Relaxed surfaces of InHfCr2K2Se8 (C2/m)

Miller indices refer to the conventional cell with roughly a = 12.9 Å, b = 7.6 Å, c = 9.1 Å, beta = 117.9°. A slab's termination, or an adsorbate's site, needn't be the most stable one. Unless it was free, the lattice is the bulk crystal's, which may come from another functional.

A (001) slab with H added as an adsorbate (4 Cr, 1 H, 2 Hf, 2 In, 4 K and 16 Se atoms, net moment 11.6 μB), relaxed in r2SCAN with the first 14 atoms held:
29
Lattice="7.4575 0 0 -3.6074 6.5269 0 0 0 31.539" pbc="T T F"
K 0 4.399 6.85
Se 0.062 2.062 8.935
Se 2.075 5.475 8.935
Se 3.659 2.24 9.017
Se -1.903 5.521 9.064
Cr 1.848 1.11 10.492
Hf 5.574 1.111 10.5
In 0.048 4.37 10.486
Cr 3.773 4.373 10.492
Se 1.974 3.235 11.92
Se 3.634 0.123 12.038
Se 5.501 3.287 12.038
Se -3.567 6.503 11.959
K 0.055 4.367 14.441
K 3.709 2.21 14.589
Se 7.212 0.143 16.911
Se -1.772 3.347 17.018
Se 0.062 6.455 17.021
Se 1.758 3.361 17.078
Hf -2.082 5.624 18.392
Cr -0.042 2.162 18.47
In 3.686 2.224 18.503
Cr 1.937 5.516 18.471
Se 0.057 4.364 19.755
Se 5.626 1.08 19.934
Se 1.658 1.117 20.068
Se 3.673 4.532 20.069
H 0.195 4.284 21.221
K 3.72 2.199 22.096

A (001) slab with H added as an adsorbate (4 Cr, 1 H, 2 Hf, 2 In, 4 K and 16 Se atoms, net moment 11.6 μB), relaxed in r2SCAN with the first 14 atoms held:
29
Lattice="7.4575 0 0 -3.6074 6.5269 0 0 0 31.539" pbc="T T F"
K 0 4.399 6.85
Se 0.062 2.062 8.935
Se 2.075 5.475 8.935
Se 3.659 2.24 9.017
Se -1.903 5.521 9.064
Cr 1.848 1.11 10.492
Hf 5.574 1.111 10.5
In 0.048 4.37 10.486
Cr 3.773 4.373 10.492
Se 1.974 3.235 11.92
Se 3.634 0.123 12.038
Se 5.501 3.287 12.038
Se -3.567 6.503 11.959
K 0.055 4.367 14.441
K 3.646 2.248 14.563
Se -1.781 3.319 16.979
Se 0.084 6.481 16.979
Se 7.268 0.112 17.205
Se 1.746 3.369 17.256
In 3.721 2.204 18.465
Hf -1.784 5.451 18.455
Cr -0.105 2.254 18.63
Cr 1.827 5.528 18.63
Se 5.519 1.144 20.032
Se -0.018 4.41 20.097
Se 1.558 1.129 20.194
Se 3.615 4.617 20.194
H -2.911 6.116 20.39
K 3.642 2.25 22.251

A (001) slab with H added as an adsorbate (4 Cr, 1 H, 2 Hf, 2 In, 4 K and 16 Se atoms, net moment 11.6 μB), relaxed in r2SCAN with the first 14 atoms held:
29
Lattice="7.4575 0 0 -3.6074 6.5269 0 0 0 31.539" pbc="T T F"
K 0 4.399 6.85
Se 0.062 2.062 8.935
Se 2.075 5.475 8.935
Se 3.659 2.24 9.017
Se -1.903 5.521 9.064
Cr 1.848 1.11 10.492
Hf 5.574 1.111 10.5
In 0.048 4.37 10.486
Cr 3.773 4.373 10.492
Se 1.974 3.235 11.92
Se 3.634 0.123 12.038
Se 5.501 3.287 12.038
Se -3.567 6.503 11.959
K 0.055 4.367 14.441
K 3.702 2.215 14.596
Se 7.16 0.169 16.925
Se -1.748 3.34 17.023
Se 0.077 6.437 17.021
Se 1.753 3.362 17.118
Hf -2.099 5.633 18.278
Cr -0.046 2.205 18.531
In 3.702 2.214 18.498
Cr 1.89 5.496 18.532
Se 1.694 1.055 20.035
Se 5.62 1.081 19.959
Se 3.739 4.532 20.038
Se 0.336 4.192 20.17
H -0.955 4.936 20.282
K 3.679 2.221 22.123

A (001) slab with OH added as an adsorbate (4 Cr, 1 H, 2 Hf, 2 In, 4 K, 1 O and 16 Se atoms, net moment 11.6 μB), relaxed in r2SCAN with the first 14 atoms held:
30
Lattice="7.4575 0 0 -3.6074 6.5269 0 0 0 31.539" pbc="T T F"
K 0 4.399 6.85
Se 0.062 2.062 8.935
Se 2.075 5.475 8.935
Se 3.659 2.24 9.017
Se -1.903 5.521 9.064
Cr 1.848 1.11 10.492
Hf 5.574 1.111 10.5
In 0.048 4.37 10.486
Cr 3.773 4.373 10.492
Se 1.974 3.235 11.92
Se 3.634 0.123 12.038
Se 5.501 3.287 12.038
Se -3.567 6.503 11.959
K 0.055 4.367 14.441
K 3.772 2.145 14.562
Se -1.664 3.123 17.039
Se 1.787 3.227 16.992
Se 3.867 6.385 17.089
Se 0.286 6.412 17.172
Cr 0.128 2.047 18.488
In 3.635 2.234 18.496
Cr 2.038 5.208 18.544
Hf -1.715 5.289 18.589
Se 5.759 0.866 19.775
Se 0.219 4.123 20.012
Se 1.793 0.958 20.139
Se 3.809 4.319 20.168
H -0.239 0.936 21.521
O 6.245 0.858 21.583
K 3.962 1.925 22.225

A (001) slab (4 Cr, 2 Hf, 2 In, 4 K and 16 Se atoms, net moment 11.2 μB), relaxed in r2SCAN with the first 14 atoms held:
28
Lattice="7.4575 0 0 -3.6074 6.5269 0 0 0 31.539" pbc="T T F"
K 0 4.399 6.85
Se 0.062 2.062 8.935
Se 2.075 5.475 8.935
Se 3.659 2.24 9.017
Se -1.903 5.521 9.064
Cr 1.848 1.11 10.492
Hf 5.574 1.111 10.5
In 0.048 4.37 10.486
Cr 3.773 4.373 10.492
Se 1.974 3.235 11.92
Se 3.634 0.123 12.038
Se 5.501 3.287 12.038
Se -3.567 6.503 11.959
K 0.055 4.367 14.441
K 3.689 2.223 14.597
Se -1.761 3.306 17.004
Se 0.104 6.469 17.003
Se 7.306 0.089 17.08
Se 1.765 3.358 17.123
Hf -1.84 5.484 18.54
Cr -0.032 2.22 18.551
In 3.693 2.22 18.554
Cr 1.891 5.482 18.551
Se 5.642 1.072 19.978
Se 0.078 4.353 20.025
Se 1.664 1.117 20.107
Se 3.677 4.531 20.106
K 3.738 2.195 22.194
